Relaxed point defects in KScTe2 (R-3m)

Each is one defect in a periodic cell, named by the atoms that it adds and removes. Nearby atoms may have rearranged, and its site needn't be the most stable one. Unless it was free, the lattice is the bulk crystal's, which may come from another functional.

One Te vacancy (K12Sc12Te23, charge +2), relaxed in r2SCAN:
47
Lattice="-8.6112 2.4858 -8.124 -2.1528 -8.7004 -8.124 -10.764 1.2429 8.124" pbc="T T T"
K -10.762 -6.211 -16.229
Sc -10.751 -3.415 -12.361
Te -6.508 -6.247 -10.56
Te -12.861 -2.5 -10.577
Te -8.668 -2.509 -10.563
K -4.317 -4.999 -8.113
K -17.243 -4.945 -8.128
K -12.985 -4.926 -8.071
K -8.557 -4.94 -8.061
K -10.729 -1.204 -8.097
K -6.495 -1.23 -8.113
Te -13.052 -0.075 -5.762
Te -8.606 -7.466 -5.689
Te -15.105 -3.734 -5.659
Te -10.77 -3.721 -5.691
Te -6.434 -3.71 -5.664
Te -19.441 -3.764 -5.561
Te -4.227 -7.497 -5.54
Te -8.609 0.094 -5.543
Sc -11.049 1.081 -4.233
Sc -6.181 1.101 -4.238
Sc -10.745 -6.203 -4.083
Sc -6.464 -6.204 -4.072
Sc -8.609 -2.49 -4.073
Sc -15.014 -6.209 -4.041
Sc -17.236 -2.492 -4.029
Sc -12.958 -2.536 -4.047
Sc -4.3 -2.48 -4.019
Sc -15.135 1.235 -4.045
Te -8.611 -4.967 -2.46
Te -10.755 -1.209 -2.469
Te -6.443 -1.184 -2.454
Te -12.885 2.482 -2.47
Te -12.904 -4.973 -2.432
Te -15.093 -1.254 -2.432
Te -2.133 -1.229 -2.438
Te -17.22 2.499 -2.432
K -6.515 -3.761 -0.061
K -12.882 0.025 -0.11
K -10.753 -3.756 -0.003
K -4.256 0.013 0.027
K -8.604 -0.081 0.053
Te -12.906 -2.346 2.359
Te -14.946 1.188 2.358
Te -10.746 1.257 2.43
Te -8.635 -2.508 2.466
Sc -10.734 -1.193 4.082

One interstitial Te atom (K12Sc12Te25, charge -2), loosely relaxed in r2SCAN:
49
Lattice="-8.6112 2.4858 -8.124 -2.1528 -8.7004 -8.124 -10.764 1.2429 8.124" pbc="T T T"
K -10.753 -6.209 -16.224
Sc -10.794 -3.885 -11.93
Te -6.458 -6.229 -10.516
Te -8.62 -2.48 -10.513
Te -12.908 -2.434 -10.512
Te -10.932 -6.312 -10.326
K -17.242 -4.963 -8.09
K -8.628 -4.984 -8.094
K -4.334 -4.989 -8.142
K -13.009 -4.908 -8.064
K -6.486 -1.259 -8.142
K -10.756 -1.239 -8.085
K -15.002 -1.204 -8.028
Te -15.114 -3.762 -5.678
Te -6.418 -3.703 -5.723
Te -4.305 -7.526 -5.63
Te -8.518 -7.415 -5.625
Te -19.462 -3.781 -5.576
Te -10.678 -3.669 -5.624
Te -12.937 -0.013 -5.63
Te -8.669 0.032 -5.63
Sc -4.108 -2.37 -4.319
Sc -15.031 -6.375 -4.247
Sc -6.379 -6.132 -4.061
Sc -12.917 -2.555 -4.083
Sc -8.501 -2.458 -4.06
Sc -15.128 1.278 -4.083
Sc -17.362 -2.566 -4.045
Sc -10.775 1.236 -4.045
Sc -10.556 -6.094 -3.792
Sc -6.609 1.293 -3.806
Te -15.206 -1.324 -2.567
Te -10.68 -1.336 -2.5
Te -12.954 2.607 -2.5
Te -12.915 -4.952 -2.393
Te -6.412 -1.262 -2.388
Te -17.202 2.475 -2.393
Te -8.424 -4.865 -2.313
Te -2.134 -1.23 -2.342
K -13.003 -0.047 -0.823
K -10.768 -3.749 0.035
K -4.299 0.002 0.039
K -8.598 -0.113 0.062
Te -12.818 0.06 2.154
Te -8.662 -2.506 2.447
Te -12.971 -3.046 2.539
Te -15.582 1.482 2.54
Te -10.177 1.578 2.549
Sc -10.887 -1.132 3.876

One interstitial K atom (K13Sc12Te24, charge +1), relaxed in r2SCAN:
49
Lattice="-8.6112 2.4858 -8.124 -2.1528 -8.7004 -8.124 -10.764 1.2429 8.124" pbc="T T T"
Sc -10.78 -3.776 -12.179
Te -6.49 -6.222 -10.61
Te -12.923 -2.494 -10.578
Te -8.633 -2.506 -10.609
Te -10.791 -6.232 -10.546
K -4.318 -5.452 -8.22
K -8.608 -4.97 -8.156
K -6.878 -1.014 -8.224
K -17.23 -4.953 -8.131
K -12.895 -4.916 -8.124
K -10.823 -1.246 -8.138
Te -8.59 -7.437 -5.715
Te -19.411 -3.75 -5.704
Te -15.073 -3.742 -5.707
Te -10.737 -3.718 -5.715
Te -6.49 -3.745 -5.666
Te -12.924 -0.008 -5.693
Te -4.324 -7.516 -5.64
Te -8.668 0.014 -5.645
Sc -15.039 -6.187 -4.066
Sc -10.702 -6.178 -4.081
Sc -6.471 -6.223 -4.063
Sc -17.257 -2.505 -4.12
Sc -12.899 -2.504 -4.118
Sc -8.625 -2.491 -4.063
Sc -15.073 1.267 -4.121
Sc -6.507 1.252 -4.057
Sc -4.292 -2.477 -3.962
Sc -10.802 1.218 -4.035
Te -15.079 -1.248 -2.6
Te -12.87 -4.966 -2.476
Te -10.758 -1.284 -2.457
Te -6.469 -1.242 -2.454
Te -17.191 2.523 -2.479
Te -12.945 2.511 -2.458
Te -8.592 -4.959 -2.441
Te -2.123 -1.223 -2.436
K -12.477 0.253 -0.074
K -12.903 -7.45 -0.005
K -10.751 -3.746 -0.007
K -6.465 -3.733 -0.001
K -4.339 -0.051 -0.012
K -8.553 -0.009 0.001
K -15.046 -1.231 0.549
Te -8.625 -2.482 2.416
Te -12.872 -2.518 2.479
Te -15.074 1.297 2.476
Te -10.703 1.281 2.48
Sc -10.725 -1.227 4.058

One interstitial Sc atom (K12Sc13Te24, charge +3), loosely relaxed in r2SCAN:
49
Lattice="-8.6112 2.4858 -8.124 -2.1528 -8.7004 -8.124 -10.764 1.2429 8.124" pbc="T T T"
Sc -10.789 -3.88 -12.146
Te -10.828 -6.253 -10.512
Te -6.532 -6.193 -10.526
Te -8.627 -2.56 -10.53
Te -12.92 -2.549 -10.549
K -8.679 -5.01 -8.091
K -4.329 -4.974 -8.148
K -17.183 -4.905 -8.134
K -12.953 -4.949 -8.114
K -10.765 -1.259 -8.109
K -6.474 -1.263 -8.15
Te -8.622 -7.467 -5.68
Te -4.301 -7.462 -5.699
Te -6.504 -3.754 -5.734
Te -19.4 -3.745 -5.671
Te -15.068 -3.663 -5.69
Te -10.778 -3.737 -5.68
Te -12.907 0.004 -5.701
Te -8.614 0.005 -5.701
Sc -6.471 -6.251 -4.1
Sc -17.243 -2.501 -4.055
Sc -8.651 -2.479 -4.102
Sc -12.883 -2.428 -4.062
Sc -15.003 1.241 -4.061
Sc -10.784 1.231 -4.1
Sc -10.615 -6.13 -3.997
Sc -6.601 1.295 -4.023
Sc -15.058 -5.811 -3.887
Sc -4.648 -2.68 -3.929
Te -15.094 -1.26 -2.474
Te -10.723 -1.251 -2.472
Te -2.157 -1.243 -2.531
Te -12.905 2.524 -2.47
Te -12.841 -4.921 -2.397
Te -8.544 -4.932 -2.434
Te -6.52 -1.213 -2.424
Te -17.142 2.526 -2.398
K -12.913 0 -0.358
K -12.913 -7.455 0.002
K -10.686 -3.726 -0.009
K -6.41 -3.701 -0.01
K -8.612 -0.041 0.015
K -4.319 0.007 0.017
Te -12.909 -2.619 2.447
Te -8.552 -2.52 2.437
Te -15.18 1.312 2.442
Te -10.649 1.313 2.458
Sc -12.912 0.002 2.913
Sc -10.41 -1.436 4.236

One interstitial Sc atom (K12Sc13Te24, charge +2, atomic moments summing to 0.7 μB), relaxed in r2SCAN:
49
Lattice="-8.6112 2.4858 -8.124 -2.1528 -8.7004 -8.124 -10.764 1.2429 8.124" pbc="T T T"
Sc -10.771 -3.848 -12.145
Te -10.827 -6.251 -10.522
Te -6.537 -6.191 -10.53
Te -8.627 -2.562 -10.535
Te -12.925 -2.546 -10.547
K -4.343 -4.984 -8.164
K -6.489 -1.271 -8.163
K -8.68 -5.01 -8.101
K -17.181 -4.915 -8.123
K -12.954 -4.937 -8.11
K -10.755 -1.258 -8.113
K -15.032 -1.221 -8.119
Te -8.611 -7.462 -5.675
Te -4.295 -7.462 -5.693
Te -6.507 -3.759 -5.723
Te -19.399 -3.744 -5.671
Te -15.072 -3.675 -5.682
Te -10.767 -3.731 -5.676
Te -12.908 0.005 -5.7
Te -8.611 0.011 -5.694
Sc -6.469 -6.251 -4.095
Sc -8.648 -2.478 -4.098
Sc -12.891 -2.447 -4.067
Sc -15.024 1.243 -4.065
Sc -10.78 1.234 -4.101
Sc -10.636 -6.142 -3.986
Sc -17.235 -2.496 -4.048
Sc -6.568 1.296 -4.021
Sc -15.052 -5.911 -3.906
Sc -4.619 -2.665 -3.934
Te -15.088 -1.257 -2.472
Te -2.172 -1.256 -2.483
Te -10.725 -1.25 -2.473
Te -12.903 2.519 -2.472
Te -12.835 -4.914 -2.394
Te -8.543 -4.931 -2.43
Te -6.518 -1.219 -2.423
Te -17.134 2.528 -2.394
K -12.912 0.001 -0.344
K -12.909 -7.453 -0.007
K -10.694 -3.72 0.004
K -8.601 -0.049 0.017
K -4.312 0.014 0.011
Te -12.957 -2.618 2.424
Te -8.564 -2.517 2.444
Te -15.207 1.277 2.422
Te -10.586 1.347 2.428
Sc -12.869 0.031 2.916
Sc -10.491 -1.378 4.215

Te in place of one K atom (K11Sc12Te25, charge +1), relaxed in r2SCAN:
48
Lattice="-8.6112 2.4858 -8.124 -2.1528 -8.7004 -8.124 -10.764 1.2429 8.124" pbc="T T T"
Sc -10.715 -3.723 -12.119
Te -6.409 -6.244 -10.578
Te -10.744 -6.214 -10.5
Te -12.895 -2.456 -10.546
Te -8.541 -2.493 -10.54
K -17.32 -4.963 -8.089
K -12.92 -4.976 -8.106
K -8.629 -4.977 -8.118
K -4.295 -4.967 -8.063
K -15.025 -1.285 -8.146
K -10.687 -1.261 -8.066
K -6.52 -1.116 -8.093
Te -8.497 -7.508 -5.737
Te -19.422 -3.743 -5.655
Te -15.056 -3.739 -5.664
Te -6.543 -3.741 -5.695
Te -12.873 0.036 -5.704
Te -4.248 -7.462 -5.56
Te -10.836 -3.761 -5.563
Te -8.638 0.014 -5.615
Sc -10.585 -6.354 -4.15
Sc -15.086 -6.22 -4.14
Sc -17.246 -2.541 -4.062
Sc -4.517 -2.546 -4.124
Sc -12.98 -2.302 -4.107
Sc -15.009 1.229 -4.052
Sc -6.431 -6.234 -4.01
Sc -8.67 -2.469 -4.006
Sc -10.73 1.258 -3.985
Sc -6.488 1.257 -4.048
Te -12.754 -5.098 -2.521
Te -1.953 -1.328 -2.511
Te -17.141 2.454 -2.5
Te -8.587 -4.996 -2.435
Te -10.822 -1.269 -2.389
Te -6.464 -1.251 -2.418
Te -15.074 -1.247 -2.42
Te -12.912 2.494 -2.399
Te -13.784 -6.947 -0.661
K -12.934 0.011 0.037
K -8.606 -0.035 0.004
K -4.242 -0.011 -0.039
K -10.794 -3.776 0.073
Te -8.512 -2.556 2.393
Te -10.709 1.212 2.425
Te -15.089 1.221 2.475
Te -12.93 -2.414 2.568
Sc -10.54 -1.317 3.979

Te in place of one K atom (K11Sc12Te25, charge +3), loosely relaxed in r2SCAN:
48
Lattice="-8.6112 2.4858 -8.124 -2.1528 -8.7004 -8.124 -10.764 1.2429 8.124" pbc="T T T"
Sc -10.747 -3.734 -12.247
Te -12.949 -2.55 -10.662
Te -10.76 -6.214 -10.631
Te -6.505 -6.159 -10.639
Te -8.584 -2.553 -10.639
K -10.784 -1.352 -8.174
K -17.119 -5.009 -8.077
K -12.904 -4.998 -8.126
K -8.683 -5.009 -8.145
K -4.335 -4.927 -8.125
K -15.069 -1.248 -8.125
Te -4.159 -7.555 -5.917
Te -19.505 -3.814 -5.909
Te -8.619 0.144 -5.892
Te -6.549 -3.781 -5.725
Te -12.887 0.03 -5.738
Te -8.664 -7.487 -5.612
Te -10.824 -3.759 -5.601
Te -14.998 -3.732 -5.589
Sc -4.47 -2.582 -4.132
Sc -12.883 -2.331 -4.111
Sc -14.943 1.21 -4.101
Sc -6.457 1.245 -4.118
Sc -10.708 1.267 -4.115
Sc -15.077 -6.23 -4.005
Sc -10.815 -6.25 -4.012
Sc -6.607 -6.171 -4.018
Sc -8.648 -2.608 -4.031
Sc -17.063 -2.396 -3.997
Te -10.714 -1.216 -2.513
Te -6.523 -1.248 -2.524
Te -12.863 2.518 -2.525
Te -8.651 -4.985 -2.391
Te -14.984 -1.192 -2.405
Te -12.912 -5.15 -2.21
Te -2.019 -1.169 -2.216
Te -17.346 2.567 -2.234
K -4.408 0.04 -0.054
Te -12.918 -7.452 -0.007
K -17.199 -0.04 -0.002
K -12.85 0.04 0.018
K -8.626 0.022 -0.001
K -10.748 -3.625 0.053
Te -12.945 -2.419 2.513
Te -8.579 -2.433 2.526
Te -15.025 1.183 2.513
Te -10.769 1.24 2.504
Sc -10.771 -1.242 4.115

Te in place of one K atom (K11Sc12Te25, charge -1), relaxed in r2SCAN:
48
Lattice="-8.6112 2.4858 -8.124 -2.1528 -8.7004 -8.124 -10.764 1.2429 8.124" pbc="T T T"
Sc -10.728 -3.72 -12.115
Te -6.39 -6.223 -10.59
Te -8.567 -2.423 -10.573
Te -10.718 -6.201 -10.468
Te -12.888 -2.435 -10.528
K -4.174 -5.277 -8.114
K -17.389 -4.973 -8.123
K -12.906 -4.921 -8.139
K -8.541 -4.925 -8.143
K -10.715 -1.134 -8.093
K -6.589 -1.033 -8.111
Te -15.088 -3.663 -5.765
Te -8.565 -7.435 -5.686
Te -10.721 -3.678 -5.72
Te -6.442 -3.74 -5.704
Te -19.408 -3.747 -5.622
Te -12.894 0.027 -5.641
Te -4.275 -7.466 -5.457
Te -8.595 -0.02 -5.479
Sc -15.014 -6.098 -4.216
Sc -10.746 -6.19 -4.134
Sc -17.237 -2.501 -4.059
Sc -12.91 -2.458 -4.082
Sc -4.381 -2.531 -4.1
Sc -15.055 1.236 -4.052
Sc -6.453 -6.215 -4.01
Sc -8.606 -2.497 -4.019
Sc -6.448 1.252 -4.013
Sc -10.752 1.227 -3.946
Te -2.01 -1.177 -2.756
Te -12.883 -4.949 -2.597
Te -17.221 2.514 -2.561
Te -8.617 -4.98 -2.421
Te -15.093 -1.27 -2.419
Te -10.777 -1.293 -2.374
Te -6.41 -1.262 -2.414
Te -12.954 2.491 -2.373
Te -1.184 -0.383 -0.243
K -10.85 -3.879 0
K -6.423 -3.721 -0.031
K -12.966 -0.035 0.007
K -8.573 -0.025 -0.012
K -4.391 0.022 0.041
Te -10.715 1.267 2.307
Te -8.554 -2.537 2.361
Te -15.076 1.236 2.448
Te -12.919 -2.489 2.46
Sc -10.617 -1.262 3.911

Te in place of one K atom (K11Sc12Te25, charge -3), loosely relaxed in r2SCAN:
48
Lattice="-8.6112 2.4858 -8.124 -2.1528 -8.7004 -8.124 -10.764 1.2429 8.124" pbc="T T T"
Te -12.903 -5.003 -13.479
Sc -10.766 -3.726 -11.995
Te -6.358 -6.248 -10.532
Te -12.88 -2.378 -10.462
Te -8.586 -2.387 -10.532
Te -10.767 -6.22 -10.336
K -4.079 -5.365 -8.125
K -17.722 -4.957 -8.14
K -12.975 -4.874 -8.126
K -8.501 -4.908 -8.133
K -10.532 -0.806 -8.115
Te -8.478 -7.466 -5.791
Te -15.182 -3.71 -5.79
Te -10.703 -3.608 -5.794
Te -6.422 -3.706 -5.7
Te -12.879 0.022 -5.68
Te -19.453 -3.776 -5.4
Te -8.628 0.025 -5.359
Sc -15.075 -6.213 -4.255
Sc -10.717 -6.186 -4.291
Sc -12.951 -2.486 -4.128
Sc -4.266 -2.462 -4.099
Sc -15.089 1.212 -4.126
Sc -6.443 -6.188 -4.001
Sc -17.264 -2.514 -4.027
Sc -8.578 -2.486 -4.001
Sc -6.455 1.239 -3.872
Sc -10.811 1.213 -3.837
Te -12.9 -4.997 -2.774
Te -2.079 -1.201 -2.724
Te -8.651 -4.994 -2.448
Te -15.104 -1.268 -2.426
Te -10.826 -1.365 -2.335
Te -6.346 -1.264 -2.337
Te -13.054 2.49 -2.336
Te -12.909 -7.447 -0.001
K -11 -4.17 -0.013
K -6.46 -3.729 -0.001
K -13.028 -0.068 0.007
K -8.554 -0.103 0
K -3.808 -0.018 0.012
K -17.447 0.387 -0.003
Te -10.763 1.244 2.21
Te -8.653 -2.597 2.336
Te -12.946 -2.588 2.408
Te -15.173 1.271 2.404
Sc -10.764 -1.248 3.869
Te -8.627 0.028 5.35

Te in place of one K atom (K11Sc12Te25, charge +2, atomic moments summing to 0.6 μB), loosely relaxed in r2SCAN:
48
Lattice="-8.6112 2.4858 -8.124 -2.1528 -8.7004 -8.124 -10.764 1.2429 8.124" pbc="T T T"
Sc -10.732 -3.771 -12.235
Te -12.932 -2.563 -10.664
Te -10.756 -6.235 -10.593
Te -6.501 -6.15 -10.647
Te -8.599 -2.521 -10.634
K -8.649 -4.976 -8.151
K -10.759 -1.219 -8.163
Te -2.174 -8.658 -8.078
K -17.154 -5.029 -8.112
K -12.901 -4.977 -8.132
K -15.067 -1.249 -8.123
K -6.485 -1.197 -8.122
Te -4.103 -7.655 -5.897
Te -19.51 -3.906 -5.862
Te -6.498 -3.777 -5.714
Te -15.07 -3.689 -5.672
Te -10.787 -3.706 -5.682
Te -8.604 -0.072 -5.66
Te -12.908 0.016 -5.696
Te -8.646 -7.467 -5.638
Sc -15.067 -6.154 -4.07
Sc -10.812 -6.174 -4.085
Sc -4.421 -2.585 -4.118
Sc -12.903 -2.424 -4.085
Sc -14.985 1.228 -4.083
Sc -10.71 1.159 -4.051
Sc -6.626 -6.151 -4.007
Sc -8.638 -2.54 -4.04
Sc -17.105 -2.387 -4.009
Sc -6.465 1.164 -4.049
Te -12.915 -4.934 -2.466
Te -12.859 2.517 -2.531
Te -8.656 -4.977 -2.406
Te -10.75 -1.276 -2.431
Te -6.457 -1.294 -2.448
Te -15.041 -1.192 -2.41
Te -17.34 2.632 -2.306
Te -1.984 -1.061 -2.242
K -15.048 -3.76 -0.014
K -12.891 0.012 0.015
K -8.623 0.001 0.004
K -4.376 0.046 -0.027
K -10.794 -3.753 0.052
Te -12.927 -2.449 2.513
Te -8.603 -2.434 2.506
Te -15.031 1.174 2.52
Te -10.777 1.255 2.457
Sc -10.763 -1.198 4.11

Te in place of one K atom (K11Sc12Te25, charge -2, atomic moments summing to 0.6 μB), loosely relaxed in r2SCAN:
48
Lattice="-8.6112 2.4858 -8.124 -2.1528 -8.7004 -8.124 -10.764 1.2429 8.124" pbc="T T T"
Te -12.923 -4.996 -13.498
Sc -10.766 -3.724 -12.02
Te -6.37 -6.243 -10.541
Te -12.887 -2.392 -10.485
Te -8.588 -2.399 -10.539
Te -10.765 -6.215 -10.368
K -4.1 -5.328 -8.124
K -17.664 -4.953 -8.133
K -12.966 -4.889 -8.124
K -8.513 -4.917 -8.136
K -10.561 -0.857 -8.118
Te -8.49 -7.469 -5.778
Te -15.166 -3.71 -5.766
Te -10.711 -3.617 -5.782
Te -6.437 -3.716 -5.702
Te -12.875 0.023 -5.68
Te -19.412 -3.75 -5.42
Te -8.634 0.002 -5.38
Sc -10.719 -6.188 -4.276
Sc -15.073 -6.215 -4.232
Sc -12.944 -2.473 -4.128
Sc -4.296 -2.479 -4.115
Sc -15.073 1.209 -4.127
Sc -6.458 -6.185 -4
Sc -17.234 -2.496 -4.012
Sc -8.586 -2.501 -4
Sc -10.81 1.213 -3.853
Sc -6.458 1.24 -3.896
Te -12.898 -4.979 -2.753
Te -2.117 -1.225 -2.703
Te -8.656 -4.997 -2.449
Te -15.093 -1.262 -2.425
Te -6.366 -1.264 -2.362
Te -10.819 -1.356 -2.347
Te -13.039 2.492 -2.35
Te -12.899 -7.438 0.002
K -10.968 -4.118 -0.009
K -6.46 -3.73 -0.001
K -13.017 -0.059 0.009
K -8.564 -0.087 -0.002
K -3.865 -0.02 0.006
K -17.426 0.353 -0.004
Te -10.765 1.238 2.243
Te -12.943 -2.575 2.413
Te -8.645 -2.584 2.358
Te -15.161 1.268 2.413
Sc -10.764 -1.251 3.894
Te -8.607 0.021 5.37

Te in place of one Sc atom (K12Sc11Te25, charge -1), relaxed in r2SCAN:
48
Lattice="-8.6112 2.4858 -8.124 -2.1528 -8.7004 -8.124 -10.764 1.2429 8.124" pbc="T T T"
Sc -10.741 -3.741 -12.192
Te -10.771 -6.207 -10.552
Te -12.906 -2.501 -10.593
Te -8.608 -2.478 -10.568
Te -6.587 -6.173 -10.541
K -17.198 -4.998 -8.153
K -10.726 -1.265 -8.161
K -12.939 -4.947 -8.101
K -6.493 -1.223 -8.095
K -8.686 -5.019 -8.011
K -4.522 -4.878 -7.998
Te -8.169 -7.7 -5.915
Te -4.17 -7.501 -5.713
Te -19.369 -3.74 -5.705
Te -15.116 -3.697 -5.674
Te -6.495 -3.701 -5.65
Te -12.829 -0.107 -5.693
Te -8.607 -0.007 -5.69
Te -10.825 -3.671 -5.602
Sc -6.374 -6.322 -4.18
Sc -14.947 1.233 -4.203
Te -10.758 -6.216 -4.065
Sc -17.256 -2.463 -4.08
Sc -4.302 -2.488 -4.066
Sc -10.729 1.213 -4.052
Sc -6.476 1.253 -4.062
Sc -15.153 -6.111 -3.953
Sc -8.626 -2.481 -4.031
Sc -13.032 -2.476 -3.924
Te -8.516 -5.021 -2.503
Te -2.114 -1.271 -2.48
Te -17.16 2.422 -2.531
Te -12.862 2.454 -2.454
Te -10.739 -1.227 -2.386
Te -6.451 -1.242 -2.439
Te -15.158 -1.14 -2.438
Te -13.359 -4.734 -2.218
K -12.838 -7.417 -0.119
K -10.803 -3.783 -0.082
K -4.085 -0.095 -0.131
K -6.444 -3.71 0.002
K -12.925 -0.021 -0.005
K -8.568 0.051 0.075
Te -12.92 -2.494 2.431
Te -8.63 -2.502 2.389
Te -15.078 1.251 2.458
Te -10.85 1.292 2.499
Sc -10.749 -1.25 4.025

Te in place of one Sc atom (K12Sc11Te25, charge -3), loosely relaxed in r2SCAN:
48
Lattice="-8.6112 2.4858 -8.124 -2.1528 -8.7004 -8.124 -10.764 1.2429 8.124" pbc="T T T"
Sc -10.704 -3.691 -12.168
Te -8.591 -2.433 -10.59
Te -10.776 -6.192 -10.543
Te -6.588 -6.134 -10.483
Te -12.784 -2.44 -10.485
K -4.357 -4.952 -8.093
K -17.199 -4.95 -8.135
K -14.977 -1.224 -8.089
K -10.681 -1.108 -8.112
K -12.81 -5.005 -7.983
K -8.74 -5.006 -7.981
K -6.508 -1.382 -8.031
Te -8.052 -7.52 -5.732
Te -19.366 -3.723 -5.69
Te -15.107 -3.7 -5.67
Te -10.725 -3.44 -5.719
Te -4.217 -7.427 -5.633
Te -6.41 -3.725 -5.603
Te -12.934 0.02 -5.616
Te -8.606 0.053 -5.628
Te -10.948 -7.141 -5.503
Sc -12.895 -2.541 -4.062
Sc -4.238 -2.463 -4.05
Sc -17.272 -2.444 -4.069
Sc -8.636 -2.531 -4.023
Sc -10.775 1.274 -4.039
Sc -6.483 1.254 -4.027
Sc -15.151 1.368 -4.045
Sc -15.171 -6.073 -3.9
Sc -6.384 -6.137 -3.87
Te -15.13 -1.251 -2.527
Te -13.036 -4.925 -2.403
Te -8.488 -4.908 -2.367
Te -10.782 -1.232 -2.418
Te -6.39 -1.227 -2.437
Te -2.077 -1.211 -2.448
Te -12.867 2.502 -2.351
Te -17.163 2.29 -2.194
K -13.16 -0.151 -0.204
K -8.58 -0.119 -0.151
K -10.782 -3.772 -0.072
K -4.13 -0.068 -0.085
K -12.846 -7.415 -0.026
Te -11.565 1.181 2.252
Te -8.604 -2.501 2.386
Te -12.885 -2.488 2.454
Te -15.175 1.264 2.487
Sc -10.549 -0.953 3.954

Te in place of one Sc atom (K12Sc11Te25, charge -2, atomic moments summing to 0.6 μB), relaxed in r2SCAN:
48
Lattice="-8.6112 2.4858 -8.124 -2.1528 -8.7004 -8.124 -10.764 1.2429 8.124" pbc="T T T"
Sc -10.757 -3.743 -12.179
Te -10.77 -6.213 -10.555
Te -8.61 -2.542 -10.55
Te -6.535 -6.168 -10.535
Te -12.821 -2.458 -10.51
K -17.242 -4.961 -8.185
K -10.714 -1.1 -8.153
K -12.865 -4.983 -8.053
K -4.35 -4.997 -8.092
K -6.497 -1.276 -8.091
K -15.016 -1.212 -8.089
K -8.689 -4.996 -8.039
Te -8.154 -7.568 -5.72
Te -19.366 -3.725 -5.703
Te -15.077 -3.728 -5.68
Te -10.684 -3.345 -5.716
Te -4.257 -7.463 -5.645
Te -10.896 -6.478 -5.573
Te -6.428 -3.712 -5.636
Te -12.931 -0.003 -5.616
Te -8.597 0.044 -5.647
Sc -17.252 -2.492 -4.096
Sc -4.279 -2.47 -4.051
Sc -6.473 1.248 -4.051
Sc -15.112 -6.136 -3.96
Sc -12.914 -2.517 -3.993
Sc -8.57 -2.492 -3.963
Sc -15.091 1.244 -3.977
Sc -10.757 1.247 -4.032
Sc -6.41 -6.154 -3.922
Te -15.132 -1.281 -2.457
Te -13.015 -4.933 -2.424
Te -8.487 -4.904 -2.387
Te -10.753 -1.215 -2.377
Te -6.398 -1.192 -2.404
Te -2.138 -1.233 -2.422
Te -17.233 2.374 -2.419
Te -12.875 2.483 -2.363
K -12.848 -7.427 -0.053
K -10.76 -3.762 -0.068
K -13.101 -0.116 -0.13
K -4.154 -0.039 -0.061
K -8.597 0.007 0.004
Te -8.621 -2.466 2.438
Te -11.291 1.007 2.358
Te -12.925 -2.527 2.456
Te -15.122 1.257 2.463
Sc -10.728 -1.28 4.14

K in place of one Te atom (K13Sc12Te23, charge +3), loosely relaxed in r2SCAN:
48
Lattice="-8.6112 2.4858 -8.124 -2.1528 -8.7004 -8.124 -10.764 1.2429 8.124" pbc="T T T"
Sc -10.742 -3.262 -12.482
K -10.794 -6.144 -10.678
Te -12.82 -2.527 -10.587
Te -6.565 -6.27 -10.529
Te -8.727 -2.535 -10.537
K -21.513 -4.961 -8.104
K -4.311 -5.001 -8.111
K -17.248 -4.938 -8.127
K -10.737 -1.189 -8.074
K -6.502 -1.218 -8.106
K -8.443 -4.872 -7.915
K -13.11 -4.834 -7.932
Te -13.16 -0.138 -5.814
Te -8.602 -7.472 -5.678
Te -10.772 -3.707 -5.676
Te -15.161 -3.719 -5.587
Te -6.378 -3.669 -5.619
Te -4.205 -7.493 -5.533
Te -19.461 -3.768 -5.529
Te -8.601 0.123 -5.521
Sc -11.17 1.012 -4.358
Sc -6.064 1.046 -4.33
Sc -10.736 -6.195 -4.073
Sc -6.46 -6.19 -4.074
Sc -8.6 -2.489 -4.063
Sc -14.996 -6.207 -4.013
Sc -17.267 -2.5 -3.956
Sc -12.976 -2.544 -4.019
Sc -4.264 -2.45 -3.986
Sc -15.154 1.224 -4.026
Te -8.607 -4.965 -2.458
Te -10.729 -1.156 -2.483
Te -6.451 -1.138 -2.452
Te -12.821 2.491 -2.492
Te -12.9 -4.968 -2.412
Te -15.099 -1.253 -2.4
Te -2.119 -1.218 -2.408
Te -17.211 2.502 -2.418
K -12.844 0.068 -0.172
K -6.546 -3.78 -0.1
K -10.75 -3.754 -0.008
K -4.252 0.002 0.046
K -8.596 -0.213 0.178
Te -12.886 -2.231 2.3
Te -14.854 1.16 2.316
Te -10.725 1.276 2.444
Te -8.654 -2.554 2.526
Sc -10.726 -1.17 4.104

K in place of one Sc atom (K13Sc11Te24, charge -2), loosely relaxed in r2SCAN:
48
Lattice="-8.6112 2.4858 -8.124 -2.1528 -8.7004 -8.124 -10.764 1.2429 8.124" pbc="T T T"
Sc -10.755 -3.738 -12.19
Te -6.501 -6.202 -10.588
Te -12.861 -2.49 -10.569
Te -8.616 -2.534 -10.585
Te -10.764 -6.216 -10.543
K -17.243 -4.97 -8.182
K -10.722 -1.133 -8.182
K -12.896 -4.976 -8.072
K -8.653 -4.998 -8.072
K -4.423 -4.952 -8.071
K -6.497 -1.357 -8.071
K -14.942 -1.173 -8.067
Te -8.377 -7.576 -5.791
Te -10.744 -3.476 -5.792
Te -4.26 -7.473 -5.666
Te -19.37 -3.729 -5.712
Te -15.083 -3.723 -5.718
Te -8.599 0.045 -5.67
Te -6.469 -3.737 -5.646
Te -12.889 0.014 -5.638
Sc -15.05 -6.201 -4.094
K -10.762 -6.218 -4.066
Sc -17.236 -2.497 -4.086
Sc -12.901 -2.507 -4.066
Sc -4.302 -2.487 -4.066
Sc -6.462 1.25 -4.065
Sc -15.079 1.261 -4.065
Sc -6.476 -6.23 -4.036
Sc -8.632 -2.492 -4.038
Sc -10.746 1.249 -4.043
Te -15.092 -1.262 -2.491
Te -2.138 -1.235 -2.482
Te -10.758 -1.23 -2.409
Te -6.429 -1.201 -2.443
Te -12.9 2.48 -2.411
Te -13.145 -4.856 -2.339
Te -8.385 -4.838 -2.316
Te -17.236 2.227 -2.339
K -12.869 -7.435 -0.058
K -10.77 -3.747 -0.057
K -13.04 -0.074 -0.065
K -4.185 -0.024 -0.059
K -8.6 0.017 0.051
Te -10.989 1.109 2.308
Te -12.941 -2.532 2.433
Te -8.613 -2.501 2.408
Te -15.12 1.242 2.435
Sc -10.743 -1.238 4.032
